Relaxed structures from a DFT study of these cases:
- tricarbonyl(trimethylenemethane)ruthenium adsorbed on a full inhibitor layer of trimethoxy(propyl)silane (bound by Si(nPr)(OMe)3 + H* → SiC5H13O2* + CH4O; 2.5 per nm²) on amorphous HfO2 with 6.7 OH per nm²
- the reaction [C5H13O2Si]* + Ru(tmm)(CO)3 → [C5H13O2Si]Ru(tmm)(CO)2* + CO (Ru(tmm)(CO)3 = tricarbonyl(trimethylenemethane)ruthenium) at a full inhibitor layer of trimethoxy(propyl)silane (bound by Si(nPr)(OMe)3 + H* → SiC5H13O2* + CH4O; 2.5 per nm²) on amorphous HfO2 with 6.7 OH per nm²
- the reaction O-H* + Ru(tmm)(CO)3 → O-Ru(CO)3(tmm·H)* (Ru(tmm)(CO)3 = tricarbonyl(trimethylenemethane)ruthenium) at a full inhibitor layer of trimethoxy(propyl)silane (bound by Si(nPr)(OMe)3 + H* → SiC5H13O2* + CH4O; 2.5 per nm²) on amorphous HfO2 with 6.7 OH per nm²
- the reaction Ru(tmm)(CO)3 → Ru(tmm)(CO)2* + CO (Ru(tmm)(CO)3 = tricarbonyl(trimethylenemethane)ruthenium) at a full inhibitor layer of trimethoxy(propyl)silane (bound by Si(nPr)(OMe)3 + H* → SiC5H13O2* + CH4O; 2.5 per nm²) on amorphous HfO2 with 6.7 OH per nm²
- tricarbonyl(trimethylenemethane)ruthenium adsorbed on a full inhibitor layer of trimethoxy(propyl)silane (bound by Si(nPr)(OMe)3 + H* → SiC5H13O2* + CH4O; 2.5 per nm²), less one molecule per cell, on amorphous HfO2 with 6.7 OH per nm²
- the reaction O-H* + Ru(tmm)(CO)3 → O-Ru(CO)3(tmm·H)* (Ru(tmm)(CO)3 = tricarbonyl(trimethylenemethane)ruthenium) at a full inhibitor layer of trimethoxy(propyl)silane (bound by Si(nPr)(OMe)3 + H* → SiC5H13O2* + CH4O; 2.5 per nm²), less one molecule per cell, on amorphous HfO2 with 6.7 OH per nm²
- the reaction [C5H13O2Si]* + Ru(tmm)(CO)3 → [C5H13O2Si]Ru(tmm)(CO)2* + CO (Ru(tmm)(CO)3 = tricarbonyl(trimethylenemethane)ruthenium) at a full inhibitor layer of trimethoxy(propyl)silane (bound by Si(nPr)(OMe)3 + H* → SiC5H13O2* + CH4O; 2.5 per nm²), less one molecule per cell, on amorphous HfO2 with 6.7 OH per nm²
- the reaction Ru(tmm)(CO)3 → Ru(tmm)(CO)2* + CO (Ru(tmm)(CO)3 = tricarbonyl(trimethylenemethane)ruthenium) at a full inhibitor layer of trimethoxy(propyl)silane (bound by Si(nPr)(OMe)3 + H* → SiC5H13O2* + CH4O; 2.5 per nm²), less one molecule per cell, on amorphous HfO2 with 6.7 OH per nm²

They can include metastable forms and reference structures, such as a clean host or a free molecule. Learned potentials proposed many of the starting structures, and made any amorphous part.

A slab (C22H56Hf28O72RuSi3), relaxed in r2SCAN+rVV10 with the first 49 atoms held:
182
Lattice="11.0452 0 0 -0.3012 10.8186 0 0 0 35" pbc="T T F"
H 3.936 6.808 6
O 4.147 7.473 6.655
H 0.503 1.544 7.021
H 2.618 3.776 7.005
O 1.034 0.885 7.479
O 1.971 3.436 7.627
H 6.892 8.544 7.691
O 1.544 9.102 7.869
O 9.528 8.735 8.066
Hf 3.057 7.979 8.209
H 4.377 10.627 8.22
O 2.018 6.307 8.3
O 4.565 9.685 8.311
O 6.901 8.257 8.61
Hf -0.088 9.996 8.559
O 10.165 4.413 8.75
Hf 2.333 1.742 8.914
O 4.261 1.958 8.916
Hf 1.026 4.792 8.981
H 6.879 6.044 8.958
O 9.872 0.572 9.287
O 6.962 5.309 9.578
O 7.571 2.533 9.751
Hf 8.725 8.243 9.782
O 1.72 0.124 9.932
Hf 5.617 9.168 10.042
O 1.548 3.061 10.13
Hf 8.717 4.309 10.109
O 3.958 7.954 10.117
Hf 5.618 2.347 10.356
O 9.403 6.454 10.389
O 10.53 9.066 10.431
O 5.564 0.263 10.567
Hf 8.797 1.012 10.78
O 7.66 9.826 10.836
O 0.983 5.385 10.872
O 5.046 4.194 10.951
O 6.887 7.56 10.973
O 9.74 2.813 11.216
Hf 6.206 5.764 11.69
O 1.466 8.172 11.661
Hf 0.733 10.249 11.7
Hf -0.152 6.857 11.828
Hf 0.517 3.438 11.92
O 7.726 4.499 11.956
O 4.279 2.079 12.061
O 6.846 1.814 12.203
Hf 3.387 7.977 12.179
O 5.192 9.052 12.168
O 9.956 0.164 12.269
O 0.98 1.474 12.338
O 4.171 6.112 12.333
O 10.29 5.028 12.58
O 2.81 10.176 12.556
Hf 5.165 0.309 12.651
Hf 4.004 4.004 12.731
Hf 7.385 8.689 12.747
O 9.41 8.102 12.764
O 2.086 3.81 13.189
O 6.787 6.864 13.483
O 6.681 10.451 13.496
Hf 7.465 3.126 13.639
O 5.733 4.212 13.606
O 0.459 9.915 13.723
O 0.386 6.862 13.887
Hf 10.797 1.074 13.994
O -0.07 3.159 14.243
O 3.015 8.106 14.23
O 8.862 1.734 14.256
O 4.404 0.278 14.541
Hf 10.202 5.152 14.56
Hf 10.162 8.599 14.719
Hf 2.272 10.093 14.714
O 8.278 4.675 14.813
H 5.748 4.963 14.81
O 7.976 8.785 14.826
O 3.171 5.129 15.009
Hf 7.923 0.134 15.135
O 1.572 1.228 15.098
O 6.566 1.859 15.142
Hf 1.859 3.351 15.207
Hf 1.921 6.801 15.366
Hf 7.391 6.755 15.449
O 9.649 10.532 15.408
O 3.85 2.824 15.49
O 9.451 6.859 15.575
O 5.814 5.424 15.727
O 0.73 5.067 15.819
O 0.965 8.572 15.836
Hf 4.978 1.304 16.216
O 6.269 7.988 16.635
O 3.064 10.423 16.659
O 6.284 10.634 16.687
Hf 4.234 4.701 16.76
H 6.177 9.639 16.801
H 10.197 3.329 16.981
H 0.06 1.787 17.053
O 3.111 6.566 17.057
H 5.584 7.55 17.155
O 2.37 3.717 17.437
O 5.303 2.998 17.494
H 9.848 5.391 17.539
H 0.075 10.182 17.512
C 10.5 2.5 17.627
O 7.84 5.909 17.735
H 3.319 7.236 17.724
H 9.594 1.981 17.95
H 5.967 3.13 18.19
C 9.199 5.939 18.214
Si 3.034 10.261 18.248
O 5.239 5.626 18.335
H 9.553 6.971 18.268
O 4.503 0.611 18.508
H 0.393 8.819 18.537
C 0.216 9.901 18.558
O 3.603 8.792 18.736
O 0.152 2.951 18.776
Si 1.542 3.836 18.822
H 9.106 9.874 18.811
Si 6.707 5.557 18.934
H 1.555 0.904 18.998
O 1.165 5.416 19.118
C 1.44 10.65 19.104
H 6.43 0.55 19.212
H 9.266 5.482 19.201
H 7.731 8.385 19.309
C 9.996 10.217 19.344
O 6.978 3.991 19.42
H 10.2 0.474 19.504
H 6.013 8.446 19.548
C 5.421 0.74 19.587
H 8.913 3.315 19.799
H 3.637 7.135 19.924
H 5.357 1.753 19.989
H 4.435 3.973 20.005
C 3.312 8.175 19.991
C 6.951 8.182 20.046
H 2.76 2.171 20.174
H 0.114 6.767 20.237
H 2.24 8.2 20.204
H 1.544 10.479 20.184
C 2.449 3.209 20.333
C 7.956 3.467 20.303
H 10.001 9.738 20.328
H 5.195 0.022 20.377
C 0.606 5.8 20.36
C 6.964 6.689 20.389
H 7.603 2.502 20.675
H -0.139 5.079 20.722
C 3.66 4.035 20.771
H 3.394 5.096 20.824
H 3.856 8.667 20.802
H 7.904 6.452 20.903
H 7.25 10.117 21.01
H 1.71 3.173 21.146
H 1.379 5.903 21.131
H 6.167 6.46 21.112
H 8.11 4.126 21.164
C 7.161 9.06 21.274
O 10.286 1.91 21.807
H 8.075 8.773 21.801
H 6.33 8.955 21.979
H 4.558 2.55 22.076
C 4.238 3.594 22.11
O 3.572 0.083 22.414
C 10.89 1.177 22.443
H 5.104 4.2 22.391
O 10.707 8.129 22.579
C 2.51 0.086 22.842
H 3.492 3.681 22.907
C -0.032 9.17 22.947
Ru 0.79 0.041 23.667
H 0.508 2.497 25.096
H 9.609 0.977 25.193
C 1.153 1.634 25.202
C 10.298 0.148 25.295
H 2.201 1.84 25.375
H 9.557 10.009 25.543
C 0.597 0.415 25.702
C 1.176 10.106 25.659
H 2.231 10.261 25.846
H 0.786 9.13 25.917

A slab (C22H56Hf28O72RuSi3), relaxed in r2SCAN+rVV10 with the first 49 atoms held:
182
Lattice="11.0452 0 0 -0.3012 10.8186 0 0 0 35" pbc="T T F"
H 3.936 6.808 6
O 4.147 7.473 6.655
H 0.503 1.544 7.021
H 2.618 3.776 7.005
O 1.034 0.885 7.479
O 1.971 3.436 7.627
H 6.892 8.544 7.691
O 1.544 9.102 7.869
O 9.528 8.735 8.066
Hf 3.057 7.979 8.209
H 4.377 10.627 8.22
O 2.018 6.307 8.3
O 4.565 9.685 8.311
O 6.901 8.257 8.61
Hf -0.088 9.996 8.559
O 10.165 4.413 8.75
Hf 2.333 1.742 8.914
O 4.261 1.958 8.916
Hf 1.026 4.792 8.981
H 6.879 6.044 8.958
O 9.872 0.572 9.287
O 6.962 5.309 9.578
O 7.571 2.533 9.751
Hf 8.725 8.243 9.782
O 1.72 0.124 9.932
Hf 5.617 9.168 10.042
O 1.548 3.061 10.13
Hf 8.717 4.309 10.109
O 3.958 7.954 10.117
Hf 5.618 2.347 10.356
O 9.403 6.454 10.389
O 10.53 9.066 10.431
O 5.564 0.263 10.567
Hf 8.797 1.012 10.78
O 7.66 9.826 10.836
O 0.983 5.385 10.872
O 5.046 4.194 10.951
O 6.887 7.56 10.973
O 9.74 2.813 11.216
Hf 6.206 5.764 11.69
O 1.466 8.172 11.661
Hf 0.733 10.249 11.7
Hf -0.152 6.857 11.828
Hf 0.517 3.438 11.92
O 7.726 4.499 11.956
O 4.279 2.079 12.061
O 6.846 1.814 12.203
Hf 3.387 7.977 12.179
O 5.192 9.052 12.168
O 9.955 0.163 12.269
O 0.98 1.473 12.336
O 4.175 6.114 12.336
Hf 5.159 0.307 12.65
O 10.293 5.03 12.588
O 2.809 10.179 12.553
Hf 4.013 4.001 12.748
Hf 7.39 8.696 12.742
O 9.409 8.103 12.763
O 2.088 3.827 13.178
O 6.791 6.862 13.472
O 6.685 10.454 13.491
Hf 7.472 3.126 13.632
O 5.748 4.224 13.615
O 0.459 9.909 13.725
O 0.38 6.87 13.891
Hf 10.797 1.072 13.991
O -0.065 3.156 14.24
O 3.012 8.114 14.227
O 8.866 1.737 14.253
O 4.41 0.261 14.542
Hf 10.203 5.152 14.571
Hf 10.164 8.596 14.725
Hf 2.27 10.1 14.72
O 8.274 4.678 14.809
O 7.985 8.786 14.828
H 5.791 4.909 14.85
O 3.192 5.141 14.999
Hf 7.923 0.137 15.131
O 1.579 1.223 15.084
O 6.575 1.866 15.148
Hf 1.869 3.344 15.195
Hf 1.927 6.799 15.347
O 3.868 2.819 15.427
Hf 7.369 6.758 15.417
O 9.651 10.535 15.412
O 9.441 6.849 15.582
O 0.744 5.069 15.808
O 5.861 5.37 15.774
O 0.957 8.565 15.859
Hf 4.984 1.301 16.212
O 6.069 8.024 16.397
H 6.094 9.61 16.674
O 3.044 10.451 16.665
O 6.264 10.611 16.654
Hf 4.226 4.69 16.759
H 5.319 7.597 16.827
H 0.201 1.994 16.918
H 10.069 3.339 17.101
O 3.09 6.559 17.058
O 2.375 3.683 17.366
O 5.248 2.97 17.511
C 10.575 2.514 17.614
H 9.329 7.655 17.721
H -0.105 10.407 17.695
H 3.273 7.21 17.753
H 9.819 1.787 17.92
O 7.735 6.372 17.892
H 5.979 3.162 18.126
H 0.618 6.884 18.102
H 7.784 8.435 18.16
H 10.52 5.547 18.278
C 8.425 7.564 18.319
Si 2.993 10.271 18.255
O 5.161 5.604 18.371
O 4.546 0.519 18.541
H 0.269 9.019 18.666
C 0.145 10.105 18.716
O 0.222 2.961 18.763
Si 1.642 3.804 18.814
C 0.239 6.129 18.801
O 3.411 8.753 18.752
H 1.636 1.049 18.994
Si 6.639 5.642 18.953
O 7.121 4.061 19.093
C 1.453 10.791 19.134
O 1.294 5.33 19.288
H 9.078 10.123 19.284
H 8.699 7.496 19.371
H 5.969 10.65 19.449
H 9.157 4.21 19.524
C 5.457 0.536 19.633
H 10.82 6.641 19.649
H 5.863 1.545 19.726
H 3.553 2.587 19.672
H 8.438 2.599 19.653
C 10.049 10.45 19.668
H 10.297 0.712 19.831
C 8.264 3.661 19.833
H 3.307 7.154 20.028
H 1.86 8.176 20.029
C 2.95 8.183 19.986
H 5.518 8.123 20.069
C 2.752 3.152 20.163
H 1.619 10.661 20.214
H 3.886 4.958 20.499
H 7.144 8.548 20.529
H 4.951 0.28 20.568
C 6.736 6.422 20.642
H 10.193 9.98 20.647
H 2.196 2.424 20.766
C 6.309 7.89 20.787
H 3.345 8.736 20.842
H 8.102 3.809 20.904
H 10.762 2.963 21.068
C 3.366 4.203 21.096
H 7.722 6.269 21.099
H 6.055 5.795 21.235
H 5.185 3.125 21.581
H 2.566 4.728 21.626
O 7.843 0.626 21.729
C 10.752 3.442 22.04
H 10.595 4.515 22.037
C 4.336 3.586 22.096
H 0.513 0.912 22.169
C 5.844 8.218 22.2
H 5.569 9.271 22.302
C 8.479 1.275 22.427
H 4.977 7.61 22.476
H 3.844 2.805 22.685
H 4.732 4.328 22.793
H 6.632 8.008 22.928
C 0.495 1.436 23.117
C 0.462 2.866 23.107
Ru 9.547 2.352 23.588
C 8.251 3.735 23.837
H 0.956 0.929 23.957
O 7.51 4.601 23.953
C 0.274 3.478 24.385
H 0.126 4.55 24.431
C 9.173 1.363 25.184
H 0.727 3.022 25.256
O 8.995 0.777 26.15

A slab (C22H56Hf28O72RuSi3), relaxed in r2SCAN+rVV10 with the first 49 atoms held:
182
Lattice="11.0452 0 0 -0.3012 10.8186 0 0 0 35" pbc="T T F"
H 3.936 6.808 6
O 4.147 7.473 6.655
H 0.503 1.544 7.021
H 2.618 3.776 7.005
O 1.034 0.885 7.479
O 1.971 3.436 7.627
H 6.892 8.544 7.691
O 1.544 9.102 7.869
O 9.528 8.735 8.066
Hf 3.057 7.979 8.209
H 4.377 10.627 8.22
O 2.018 6.307 8.3
O 4.565 9.685 8.311
O 6.901 8.257 8.61
Hf -0.088 9.996 8.559
O 10.165 4.413 8.75
Hf 2.333 1.742 8.914
O 4.261 1.958 8.916
Hf 1.026 4.792 8.981
H 6.879 6.044 8.958
O 9.872 0.572 9.287
O 6.962 5.309 9.578
O 7.571 2.533 9.751
Hf 8.725 8.243 9.782
O 1.72 0.124 9.932
Hf 5.617 9.168 10.042
O 1.548 3.061 10.13
Hf 8.717 4.309 10.109
O 3.958 7.954 10.117
Hf 5.618 2.347 10.356
O 9.403 6.454 10.389
O 10.53 9.066 10.431
O 5.564 0.263 10.567
Hf 8.797 1.012 10.78
O 7.66 9.826 10.836
O 0.983 5.385 10.872
O 5.046 4.194 10.951
O 6.887 7.56 10.973
O 9.74 2.813 11.216
Hf 6.206 5.764 11.69
O 1.466 8.172 11.661
Hf 0.733 10.249 11.7
Hf -0.152 6.857 11.828
Hf 0.517 3.438 11.92
O 7.726 4.499 11.956
O 4.279 2.079 12.061
O 6.846 1.814 12.203
Hf 3.387 7.977 12.179
O 5.192 9.052 12.168
O 9.958 0.164 12.268
O 0.981 1.475 12.338
O 4.172 6.113 12.333
O 10.293 5.027 12.586
O 2.812 10.176 12.559
Hf 5.16 0.307 12.651
Hf 4.006 4.003 12.732
Hf 7.384 8.69 12.747
O 9.411 8.105 12.761
O 2.085 3.821 13.183
O 6.789 6.866 13.48
O 6.677 10.452 13.498
Hf 7.468 3.129 13.634
O 5.739 4.218 13.599
O 0.461 9.916 13.723
O 0.387 6.864 13.888
Hf 10.799 1.073 13.993
O 8.862 1.733 14.246
O 3.013 8.106 14.233
O -0.067 3.155 14.251
O 4.407 0.276 14.547
Hf 10.204 5.151 14.567
Hf 10.161 8.606 14.716
Hf 2.272 10.097 14.721
O 8.279 4.673 14.818
H 5.747 4.97 14.797
O 7.979 8.791 14.823
O 3.17 5.14 15.005
Hf 7.923 0.137 15.134
O 1.587 1.225 15.089
O 6.573 1.867 15.146
Hf 1.865 3.353 15.199
Hf 1.915 6.804 15.366
Hf 7.393 6.758 15.448
O 9.651 10.539 15.413
O 3.864 2.834 15.457
O 9.454 6.863 15.564
O 5.808 5.432 15.713
O 0.733 5.062 15.818
O 0.959 8.58 15.841
Hf 4.982 1.317 16.21
O 6.266 7.992 16.625
Hf 4.231 4.716 16.749
O 3.07 10.412 16.674
O 6.283 10.64 16.685
H 6.176 9.644 16.795
H 10.054 2.629 17.032
O 3.076 6.552 17.079
H 5.573 7.568 17.146
H 0.42 1.543 17.151
O 2.371 3.69 17.403
O 5.289 3.012 17.49
H 9.578 4.744 17.558
C 10.681 2.05 17.724
O 7.859 5.915 17.679
H 3.328 7.23 17.723
H 9.858 6.477 17.807
H 0.091 9.517 17.922
C 9.221 5.637 18.071
H 10.056 1.277 18.182
H 5.969 3.158 18.167
O 5.253 5.666 18.308
Si 3.107 10.212 18.258
O 4.515 0.618 18.518
O 0.163 2.876 18.747
O 3.76 8.757 18.692
Si 1.558 3.749 18.799
H 1.007 8.345 18.803
Si 6.729 5.589 18.886
C 0.519 9.321 18.908
H 1.411 0.589 19.072
H 9.28 5.463 19.145
O 1.133 5.301 19.17
H 7.798 8.426 19.209
C 1.548 10.418 19.23
H 6.397 0.408 19.317
O 6.979 4.018 19.365
H 6.093 8.499 19.483
C 5.408 0.764 19.616
H 8.856 3.188 19.685
H 9.809 8.378 19.76
H 5.456 1.818 19.888
H 4.058 7.158 19.92
H 2.873 2.08 20.024
H 4.496 3.911 19.951
C 3.601 8.146 19.978
C 7.034 8.226 19.965
C 10.467 9.226 19.954
H 9.85 10.127 19.957
C 7.955 3.472 20.235
H 2.545 8.037 20.235
C 2.528 3.094 20.253
C 7.04 6.733 20.318
H 1.807 10.386 20.298
C 0.589 5.598 20.441
H 0.182 6.611 20.415
H 5.065 0.191 20.481
H 7.535 2.584 20.714
C 3.715 3.943 20.712
H 10.821 4.912 20.714
H 3.426 4.998 20.778
H 7.992 6.489 20.808
H 4.103 8.729 20.755
H 7.35 10.155 20.941
H 8.228 4.181 21.02
H -0.162 9.11 20.96
H 1.818 2.971 21.082
H 6.27 6.525 21.074
H 1.352 5.552 21.228
C 7.27 9.095 21.194
H 9.686 0.987 21.25
H 10.612 2.566 21.308
H 8.195 8.801 21.699
C 10.271 1.685 21.836
H 6.457 8.986 21.918
H 4.565 2.435 22.023
C 4.289 3.491 22.05
H 5.182 4.062 22.321
C -0.007 1.179 22.93
H 3.558 3.613 22.855
H 9.56 10.183 23.077
O 6.608 1.052 23.187
H 0.965 3.085 23.294
C 7.644 1.454 23.467
O 8.954 5.066 23.477
C 10.438 0.09 23.636
C 9.094 3.941 23.644
C 0.6 2.176 23.756
Ru 9.408 2.07 23.868
H 10.606 10.553 24.544
H 1.104 1.868 24.664
C 9.251 2.031 25.776
O 9.191 1.991 26.917

A slab (C22H56Hf28O72RuSi3), relaxed in r2SCAN+rVV10 with the first 49 atoms held:
182
Lattice="11.0452 0 0 -0.3012 10.8186 0 0 0 35" pbc="T T F"
H 3.936 6.808 6
O 4.147 7.473 6.655
H 0.503 1.544 7.021
H 2.618 3.776 7.005
O 1.034 0.885 7.479
O 1.971 3.436 7.627
H 6.892 8.544 7.691
O 1.544 9.102 7.87
O 9.528 8.735 8.066
Hf 3.057 7.979 8.209
H 4.377 10.627 8.22
O 2.018 6.307 8.3
O 4.565 9.685 8.312
O 6.901 8.257 8.61
Hf -0.088 9.996 8.559
O 10.165 4.413 8.75
Hf 2.333 1.742 8.914
O 4.261 1.958 8.916
Hf 1.026 4.792 8.981
H 6.879 6.044 8.958
O 9.872 0.572 9.287
O 6.962 5.309 9.578
O 7.571 2.533 9.751
Hf 8.725 8.243 9.782
O 1.72 0.124 9.932
Hf 5.617 9.168 10.042
O 1.548 3.061 10.13
Hf 8.717 4.309 10.109
O 3.958 7.954 10.117
Hf 5.618 2.347 10.356
O 9.403 6.454 10.389
O 10.53 9.066 10.431
O 5.564 0.263 10.567
Hf 8.797 1.012 10.78
O 7.66 9.826 10.836
O 0.983 5.385 10.872
O 5.046 4.194 10.951
O 6.887 7.56 10.973
O 9.74 2.813 11.216
Hf 6.206 5.764 11.69
O 1.466 8.172 11.661
Hf 0.733 10.249 11.7
Hf -0.152 6.857 11.828
Hf 0.517 3.438 11.92
O 7.726 4.499 11.956
O 4.279 2.079 12.061
O 6.846 1.814 12.203
Hf 3.387 7.977 12.179
O 5.192 9.052 12.168
O 9.954 0.165 12.27
O 0.98 1.473 12.336
O 4.174 6.114 12.335
Hf 5.163 0.308 12.648
O 10.293 5.03 12.589
O 2.808 10.177 12.551
Hf 4.011 4.004 12.742
Hf 7.391 8.697 12.739
O 9.407 8.104 12.762
O 2.09 3.824 13.181
O 6.795 6.859 13.461
O 6.687 10.455 13.49
Hf 7.467 3.125 13.639
O 5.742 4.225 13.617
O 0.455 9.907 13.725
O 0.381 6.87 13.892
Hf 10.799 1.075 13.995
O -0.06 3.158 14.248
O 3.006 8.106 14.227
O 8.865 1.739 14.254
O 4.406 0.254 14.541
Hf 10.194 5.153 14.572
Hf 10.162 8.592 14.726
Hf 2.264 10.093 14.712
O 8.272 4.661 14.82
H 5.785 4.913 14.845
O 7.989 8.793 14.832
O 3.192 5.132 15.009
Hf 7.922 0.139 15.132
O 1.588 1.225 15.081
O 6.567 1.859 15.155
Hf 1.875 3.35 15.203
Hf 1.927 6.793 15.358
Hf 7.333 6.787 15.416
O 9.652 10.538 15.411
O 3.884 2.817 15.463
O 9.417 6.845 15.567
O 0.738 5.078 15.812
O 5.858 5.37 15.773
O 0.947 8.554 15.864
Hf 4.976 1.262 16.216
O 5.908 8.077 16.19
H 5.043 7.696 16.382
H 6.036 9.589 16.592
O 6.255 10.589 16.647
O 3.03 10.408 16.65
Hf 4.245 4.667 16.773
H 0.252 1.908 17.004
H 10.174 3.303 16.965
O 3.178 6.588 17.034
O 2.372 3.711 17.364
O 5.243 2.926 17.541
C 10.604 2.519 17.597
H 9.34 7.702 17.617
H -0.217 10.411 17.707
O 7.588 6.633 17.806
H 3.274 7.205 17.777
H 9.793 1.858 17.917
H 7.999 4.224 17.946
H 7.904 8.676 18.062
H 0.591 6.994 18.167
C 8.436 7.732 18.218
Si 2.912 10.269 18.243
H 10.531 5.616 18.266
H 5.668 3.048 18.392
O 5.227 5.438 18.417
O 4.51 0.473 18.514
O 0.182 3.061 18.743
C 0.059 10.18 18.74
H 1.578 1.127 18.84
Si 1.624 3.861 18.806
C 0.23 6.193 18.822
O 3.248 8.755 18.794
H 0.176 9.093 18.766
C 8.124 3.996 19.009
Si 6.523 6.116 19.03
C 1.684 0.065 19.072
H 7.688 3.016 19.217
H 6.411 0.37 19.269
H 9.182 3.974 19.259
O 1.311 5.397 19.261
H 8.706 7.636 19.268
H 9.012 10.284 19.351
H 5.43 8.147 19.539
C 5.39 0.531 19.626
H 3.233 2.308 19.723
H 10.795 6.641 19.697
C 9.997 10.602 19.702
H 10.281 0.87 19.821
O 7.48 4.987 19.833
H 2.908 7.163 20.047
H 5.309 1.505 20.112
C 2.73 3.189 20.132
C 2.772 8.243 20.052
H 1.861 0.035 20.157
C 6.042 7.491 20.172
H 1.711 8.46 20.186
H 3.524 3.929 20.303
H 7.34 9.2 20.436
H 4.849 10.573 20.355
H 10.151 10.173 20.697
H 5.317 7.007 20.837
H 7.563 1.72 20.916
H 3.338 8.674 20.881
C 7.013 8.332 21.015
H 9.75 2.876 21.195
H 7.921 7.773 21.248
H 1.149 2.248 21.27
C 2.051 2.839 21.46
C 7.247 2.138 21.865
H 1.714 3.759 21.947
H 3.263 1.109 21.952
Ru 7.466 4.399 22.068
H 5.479 9.385 22.142
C 9.398 3.228 22.158
H 6.337 1.73 22.289
C 6.389 8.805 22.322
C 2.968 2.065 22.4
C 5.676 4.903 22.359
H 3.88 2.628 22.607
O 4.596 5.19 22.647
C 8.258 2.613 22.751
H 10.148 3.668 22.804
C 8.255 5.926 22.81
H 7.079 9.434 22.889
H 6.114 7.955 22.95
H 2.481 1.848 23.353
O 8.795 6.732 23.434
C 7.74 3.308 23.901
H 6.82 2.948 24.347
H 8.44 3.763 24.591
O 3.588 5.602 27.364
C 3.997 6.253 28.186

A slab (C21H56Hf28O71RuSi3), relaxed in r2SCAN+rVV10 with the first 49 atoms held:
180
Lattice="11.0452 0 0 -0.3012 10.8186 0 0 0 35" pbc="T T F"
H 3.936 6.808 6
O 4.147 7.473 6.655
H 0.503 1.544 7.021
H 2.618 3.776 7.005
O 1.034 0.885 7.479
O 1.971 3.436 7.627
H 6.892 8.544 7.691
O 1.544 9.102 7.869
O 9.528 8.735 8.066
Hf 3.057 7.979 8.209
H 4.377 10.627 8.22
O 2.018 6.307 8.3
O 4.565 9.685 8.311
O 6.901 8.257 8.61
Hf -0.088 9.996 8.559
O 10.165 4.413 8.75
Hf 2.333 1.742 8.914
O 4.261 1.958 8.916
Hf 1.026 4.792 8.981
H 6.879 6.044 8.958
O 9.872 0.572 9.287
O 6.962 5.309 9.578
O 7.571 2.533 9.751
Hf 8.725 8.243 9.782
O 1.72 0.124 9.932
Hf 5.617 9.168 10.042
O 1.548 3.061 10.13
Hf 8.717 4.309 10.109
O 3.958 7.954 10.117
Hf 5.618 2.347 10.356
O 9.403 6.454 10.389
O 10.53 9.066 10.431
O 5.564 0.263 10.567
Hf 8.797 1.012 10.78
O 7.66 9.826 10.836
O 0.983 5.385 10.872
O 5.046 4.194 10.951
O 6.887 7.56 10.973
O 9.74 2.813 11.216
Hf 6.206 5.764 11.69
O 1.466 8.172 11.661
Hf 0.733 10.249 11.7
Hf -0.152 6.857 11.828
Hf 0.517 3.438 11.92
O 7.726 4.499 11.956
O 4.279 2.079 12.061
O 6.846 1.814 12.203
Hf 3.387 7.977 12.179
O 5.192 9.052 12.168
O 9.954 0.165 12.27
O 0.98 1.473 12.336
O 4.174 6.114 12.335
Hf 5.164 0.308 12.648
O 10.292 5.03 12.589
O 2.808 10.177 12.552
Hf 4.011 4.004 12.742
Hf 7.391 8.697 12.739
O 9.408 8.105 12.761
O 2.09 3.824 13.18
O 6.796 6.859 13.46
O 6.688 10.455 13.49
Hf 7.467 3.125 13.639
O 5.743 4.225 13.617
O 0.455 9.907 13.725
O 0.382 6.87 13.892
Hf 10.799 1.074 13.995
O -0.06 3.158 14.248
O 3.006 8.106 14.228
O 8.865 1.738 14.253
O 4.408 0.252 14.542
Hf 10.194 5.153 14.572
Hf 10.162 8.592 14.725
Hf 2.264 10.092 14.713
O 8.273 4.66 14.821
H 5.785 4.913 14.843
O 7.989 8.793 14.832
O 3.192 5.132 15.009
Hf 7.923 0.139 15.132
O 1.588 1.226 15.08
O 6.568 1.86 15.155
Hf 1.876 3.35 15.203
Hf 1.926 6.793 15.359
Hf 7.333 6.787 15.415
O 9.652 10.538 15.411
O 3.885 2.817 15.461
O 9.418 6.845 15.565
O 0.738 5.077 15.812
O 5.858 5.371 15.771
O 0.947 8.554 15.864
Hf 4.977 1.262 16.215
O 5.906 8.078 16.187
H 5.04 7.697 16.375
H 6.035 9.59 16.589
O 6.255 10.589 16.647
O 3.026 10.413 16.652
Hf 4.247 4.666 16.771
H 0.247 1.905 17.006
H 10.168 3.299 16.974
O 3.179 6.587 17.034
O 2.373 3.708 17.362
O 5.242 2.925 17.541
C 10.601 2.515 17.604
H 9.34 7.714 17.61
H -0.22 10.42 17.711
O 7.59 6.641 17.797
H 3.273 7.205 17.777
H 9.793 1.853 17.929
H 8.009 4.234 17.949
H 7.899 8.685 18.044
H 0.578 7 18.168
C 8.434 7.744 18.207
Si 2.909 10.273 18.245
H 10.53 5.61 18.251
H 5.665 3.05 18.393
O 5.234 5.434 18.414
O 4.509 0.474 18.515
O 0.185 3.057 18.746
H 0.184 9.089 18.749
C 0.06 10.176 18.74
Si 1.624 3.863 18.803
C 0.221 6.19 18.815
O 3.239 8.756 18.794
H 1.57 1.128 18.856
C 8.128 4.008 19.013
Si 6.525 6.125 19.022
C 1.681 0.066 19.078
H 7.682 3.032 19.222
H 6.41 0.401 19.271
H 9.185 3.977 19.268
O 1.309 5.401 19.251
H 8.7 7.654 19.259
H 9.012 10.27 19.346
H 5.422 8.153 19.507
C 5.387 0.543 19.629
H 3.227 2.311 19.733
H 10.778 6.625 19.692
C 9.996 10.575 19.711
O 7.49 5.006 19.831
H 10.282 0.839 19.859
H 5.289 1.513 20.119
C 2.729 3.199 20.134
H 2.908 7.167 20.051
C 2.765 8.247 20.052
H 1.858 0.027 20.163
C 6.032 7.506 20.151
H 1.703 8.457 20.185
H 3.527 3.937 20.299
H 7.302 9.235 20.414
H 4.861 10.577 20.355
H 10.143 10.116 20.693
H 5.304 7.025 20.815
H 3.327 8.684 20.881
H 7.515 1.762 20.959
C 6.995 8.359 20.992
H 9.744 2.853 21.183
H 7.915 7.816 21.213
H 1.151 2.262 21.278
C 2.047 2.864 21.463
C 7.229 2.198 21.909
H 1.699 3.788 21.934
H 3.278 1.158 21.984
C 9.415 3.23 22.146
Ru 7.515 4.451 22.072
H 5.456 9.38 22.142
C 6.376 8.813 22.308
H 6.315 1.821 22.354
C 2.966 2.113 22.419
C 5.742 4.98 22.409
H 3.868 2.692 22.628
O 4.67 5.266 22.73
C 8.368 5.981 22.738
C 8.27 2.657 22.769
H 10.188 3.658 22.772
H 6.119 7.953 22.931
H 7.062 9.445 22.873
O 8.958 6.799 23.298
H 2.473 1.9 23.369
C 7.797 3.387 23.918
H 6.878 3.063 24.39
H 8.527 3.832 24.584
